Relaxed structures: MoPb on amorphous SiO2

The learned potential PET-MAD made the oxide and the electrode by melting and quenching. DFT then relaxed the atoms toward forces of 0.1 eV/Å.

A periodic stack of oxide and electrode (Mo27O68Pb26Si34), relaxed in r2SCAN:
155
Lattice="10.5 0 0 0 10.5 0 0 0 27.1755" pbc="T T T"
O 6.175 6.965 0.092
O 4.536 4.856 0.406
Si 2.821 7.983 0.482
Si 4.414 3.29 0.793
O 8.612 3.469 0.815
O 5.938 2.742 0.879
Si 10.02 4.294 0.957
Si 5.162 6.189 1.079
O 0.835 3.38 1.221
O 6.546 9.379 1.217
O 3.942 7.213 1.356
O 2.079 9.032 1.448
Si 7.394 2.722 1.607
O 7.822 1.177 1.758
O 1.677 1.08 2.014
O 3.441 3.136 2.092
Si 1.877 2.665 2.234
O 9.82 5.267 2.233
Si 7.361 10.236 2.316
O 6.02 5.763 2.386
Si 1.88 10.1 2.624
O 8.663 9.383 2.703
O 7.125 3.425 3.05
O 0.636 9.626 3.517
Si 6.659 4.882 3.591
O 3.142 10.193 3.641
O 6.422 10.484 3.603
O 1.51 3.074 3.75
Si 9.578 5.781 3.743
O 9.907 7.341 3.783
Si 9.73 8.921 3.814
O 8.018 5.561 4.174
O 4.088 7.02 4.275
O 5.469 4.736 4.706
O 9.843 1.384 4.838
O 0.144 5.087 4.751
Si 1.371 4.072 5.009
Si 4.191 5.628 5.173
Si 3.221 10.442 5.24
Si 6.104 10.374 5.177
O 2.806 4.798 5.276
O 9.208 9.349 5.291
O 4.69 0.64 5.49
O 5.839 8.79 5.524
Si 4.46 7.925 5.618
Si 8.989 0.357 5.841
O 1.941 0.762 5.774
O 7.375 0.525 5.992
Si 0.534 1.55 6.004
O 3.279 8.981 5.974
O 0.946 3.097 6.253
O 4.529 6.545 6.53
O 10.027 0.758 7.082
Pb 3.989 0.656 8.721
Pb 6.095 3.324 8.687
Pb 6.598 8.668 9.111
Pb 8.139 5.825 9.31
Pb 4.689 6.164 9.821
Pb 8.701 2.651 10.207
Pb 1.235 0.63 10.48
Pb 9.647 8.385 10.48
Pb 1.328 3.954 10.688
Pb 2.029 7.236 10.683
Pb 4.207 2.666 10.979
Pb 4.337 9.465 11.238
Pb 7.436 0.127 11.55
Mo 6.4 4.604 11.634
Mo 6.704 7.184 11.821
Pb 9.225 5.392 12.342
Mo 10.257 2.429 12.813
Mo 10.287 10.327 12.821
Mo 2.185 9.409 13.144
Mo 2.4 1.727 13.189
Mo 7.669 2.926 13.219
Mo 4.334 6.792 13.155
Mo 0.814 7.292 13.355
Mo 8.625 8.15 13.397
Mo 4.902 3.888 13.454
Mo 5.309 1.085 13.61
Mo 5.837 8.947 13.762
Pb 1.872 4.525 13.989
Mo 6.72 6.033 14.159
Mo 8.072 0.447 14.427
Mo 0.799 0.937 14.957
Mo 2.602 7.23 15.123
Mo 0.111 8.978 15.154
Mo 3.557 2.267 15.388
Mo 6.471 3.107 15.42
Mo 3.065 10.085 15.394
Pb 9.444 3.097 15.552
Mo 4.332 5.102 15.651
Mo 7.594 8.673 15.651
Mo 4.908 8.02 15.828
Mo 5.779 0.516 15.883
Pb 9.339 6.349 16.007
Mo 6.43 5.947 16.758
Pb 8.982 0.272 17.256
Pb 1.955 4.536 17.409
Pb 1.48 8.272 17.605
Pb 1.773 1.319 17.722
Mo 4.043 6.585 17.666
Pb 4.929 2.926 17.977
Pb 7.988 3.832 18.197
Pb 4.186 9.791 18.255
Pb 6.849 8.283 18.58
Pb 5.686 5.48 19.744
O 9.787 7.296 20.067
O 0.158 1.877 20.683
O 10.211 4.65 20.869
O 0.904 9.658 20.959
Si 10.376 8.383 21.192
Si 9.716 6.135 21.277
Si 10.083 3.163 21.532
Si 0.83 0.688 21.608
O 8.545 2.853 21.839
O 9.029 9.033 21.822
O 8.26 6.003 22
O 2.185 1.423 22.174
O 0.242 7.093 22.19
O 6.004 2.68 22.478
O 3.087 6.727 22.553
O 7.665 0.477 22.719
O 5.891 7.146 22.701
Si 7.499 2.063 22.763
O 10.34 0.5 22.895
O 0.443 3.223 22.919
O 2.865 4.1 22.935
Si 8.989 10.11 23.016
Si 1.976 2.743 23.152
Si 7.195 6.293 23.191
Si 4.421 7.242 23.386
Si 2.81 5.542 23.698
O 6.561 4.962 23.833
O 4.229 8.741 23.937
Si 6.129 3.436 23.953
O 7.497 2.591 24.331
O 7.945 7.067 24.381
O 4.153 6.062 24.532
O 9.002 9.459 24.472
O 2.33 2.253 24.648
O 1.564 5.543 24.737
O 4.847 3.133 24.848
O 4.247 0.535 25.146
Si 8.914 8.037 25.223
Si 3.762 2.044 25.364
O 10.366 7.388 25.388
Si 4.468 9.461 25.36
O 5.984 9.191 25.844
Si 0.781 6.215 26.002
O 3.456 8.853 26.454
O 8.303 8.322 26.692
O 10.342 5.137 26.781
O 3.591 2.39 26.916
O 1.806 6.879 27.06
Si 6.743 8.466 27.073

A periodic stack of oxide and electrode (Mo27O68Pb26Si34), relaxed in r2SCAN:
155
Lattice="10.5 0 0 0 10.5 0 0 0 27.9362" pbc="T T T"
O 4.667 2.079 0.095
O 7.617 9.001 0.68
Si 8.977 8.118 0.84
Si 6.122 9.463 1.034
O 2.644 0.757 1.093
O 9.975 9.229 1.416
Si 5.192 1.895 1.605
O 5.949 0.47 1.71
O 9.198 6.812 1.808
O 5.721 8.295 2.055
O 0.455 0.898 2.223
O 5.8 3.322 2.185
O 3.501 4.951 2.435
O 1.351 6.63 2.373
Si 2.04 1.237 2.571
O 3.852 2.184 2.64
Si 9.958 10.249 2.651
Si 10.319 6.214 2.834
Si 4.41 3.739 3.008
O 10.315 4.593 2.956
O 8.498 0.367 3.124
Si 2.721 6.22 3.152
O 1.573 2.652 3.338
O 3.787 7.406 3.379
Si 5.311 7.92 3.542
O 2.565 0.087 3.629
Si 0.23 3.36 3.942
O 10.499 9.46 3.962
O 9.342 2.557 4.228
O 6.266 6.828 4.313
O 9.949 6.764 4.306
O 5.502 9.27 4.429
Si 8.385 1.27 4.495
O 4.629 4.03 4.554
O 2.244 5.85 4.633
O 6.83 1.649 4.909
Si 2.829 0.092 5.225
O 3.955 1.291 5.36
O 0.765 3.833 5.413
Si 10.408 9.883 5.52
O 9.13 0.398 5.678
O 1.328 0.116 5.91
Si 5.496 1.53 5.909
Si 1.66 5.08 5.912
Si 6.604 6.685 5.923
Si 9.808 6.954 5.896
O 3.559 9.333 6.012
Si 5.2 9.283 6.036
Si 4.623 4.282 6.164
O 8.216 6.589 6.225
O 10.101 8.504 6.327
O 5.722 5.435 6.474
O 0.528 6.075 6.607
O 5.779 0.14 6.721
O 3.077 4.616 6.659
O 5.941 7.995 6.662
O 5.282 2.904 6.751
Pb 8.36 0.842 8.899
Pb 9.516 4.077 8.959
Pb 2.073 8.961 9.081
Pb 0.914 1.822 9.705
Pb 6.484 3.044 9.852
Pb 4.802 6.736 10.412
Pb 3.368 3.883 10.483
Pb 1.483 6.454 10.643
Pb 7.915 5.93 10.839
Pb 3.5 0.338 10.921
Pb 10.128 9.78 10.977
Pb 6.911 0.095 11.671
Mo 0.294 3.978 11.725
Mo 8.735 2.768 11.894
Mo 5.756 4.261 12.405
Mo 0.892 1.415 12.742
Mo 1.69 8.566 12.83
Mo 4.827 1.978 12.903
Mo 3.45 6.08 13.13
Pb 4.573 8.681 13.071
Mo 2.685 3.484 13.31
Mo 6.289 6.457 13.419
Mo 8.521 4.915 13.548
Mo 0.921 5.855 13.461
Mo 9.238 0.466 13.636
Pb 9.246 7.904 13.625
Mo 2.893 0.312 13.919
Mo 7.185 2.28 14.042
Mo 10.264 3.255 14.431
Mo 5.292 4.311 14.825
Mo 1.77 7.79 15.076
Pb 6.454 10.007 15.174
Mo 0.772 10.145 15.2
Mo 4.316 2.078 15.477
Mo 2.467 4.548 15.486
Mo 1.597 2.072 15.641
Mo 10.167 5.976 15.738
Mo 7.337 6.446 15.682
Mo 9.175 1.387 16.002
Pb 4.425 6.931 16.017
Mo 8.122 4.12 16.098
Mo 6.668 2.088 16.486
Pb 9.064 8.821 16.728
Pb 3.16 9.914 16.86
Mo 0.095 3.853 17.076
Pb 1.677 6.507 17.892
Pb 5.71 4.602 17.956
Pb 0.619 0.762 18.222
Pb 2.711 3.199 18.219
Pb 8.772 5.926 18.408
Pb 4.912 1.166 18.719
Pb 8.414 2.474 18.797
Pb 0.229 4.18 20.082
O 8.95 9.323 20.492
O 1.293 8.396 21.014
O 6.863 7.783 21.269
Si 10.38 9.129 21.359
O 4.103 8.238 21.49
O 0.335 0.148 21.664
O 2.554 6.209 21.754
Si 8.063 8.766 21.787
Si 2.546 7.825 21.884
O 5.127 5.842 21.998
Si 5.454 7.448 22.032
O 0.966 2.505 22.542
O 9.505 8.298 22.509
O 3.192 3.923 22.743
Si 3.686 5.454 22.657
O 7.344 9.711 22.926
Si 0.439 1.042 22.973
Si 1.76 3.594 23.443
O 2.316 8.172 23.468
O 5.693 7.871 23.584
O 0.872 4.934 23.748
O 9.574 1.028 23.909
O 1.317 0.319 24.171
O 3.707 6.089 24.161
Si 6.617 9.034 24.236
Si 2.874 7.351 24.773
O 2.026 2.911 24.873
O 9.74 6.645 25.019
Si 10.484 0.391 25.149
O 5.638 9.99 25.116
Si 0.506 5.64 25.185
O 7.73 8.364 25.204
O 1.7 6.647 25.645
O 10.068 9.422 25.65
Si 9.218 8.019 25.737
O 3.683 8.337 25.759
Si 1.115 2.911 26.212
O 0.353 4.367 26.234
Si 4.479 9.665 26.229
O 0.149 1.577 26.259
O 3.43 0.393 26.473
O 9.276 7.602 27.292
O 2.196 2.694 27.383
Si 3.194 1.454 27.685
O 5.202 9.398 27.653
